Relaxed structures from a DFT study of gaseous AuCl(N2); name: chloro(dinitrogen)gold

They can include metastable forms and fragments. An ion may have rearranged or come apart. Learned potentials proposed many of the starting structures.

The neutral form of AuCl(N2) (1 Au, 1 Cl and 2 N atoms, singlet), relaxed in ωB97X-D3(BJ):
4
pbc="F F F"
Au -0.425 0.569 0.107
Cl -1.742 2.331 0.43
N 0.76 -1.018 -0.187
N 1.407 -1.882 -0.35

The cation of AuCl(N2) (1 Au, 1 Cl and 2 N atoms, charge +1, doublet), relaxed in ωB97X-D3(BJ):
4
pbc="F F F"
Au -0.442 0.603 0.123
Cl -1.731 2.367 0.466
N 0.769 -1.052 -0.207
N 1.404 -1.918 -0.382

The anion of AuCl(N2) (1 Au, 1 Cl and 2 N atoms, charge -1, doublet), relaxed in ωB97X-D3(BJ):
4
pbc="F F F"
Au -0.567 0.538 2.115
Cl 1.615 -0.07 1.265
N -0.598 -0.767 -1.602
N -0.45 0.299 -1.779
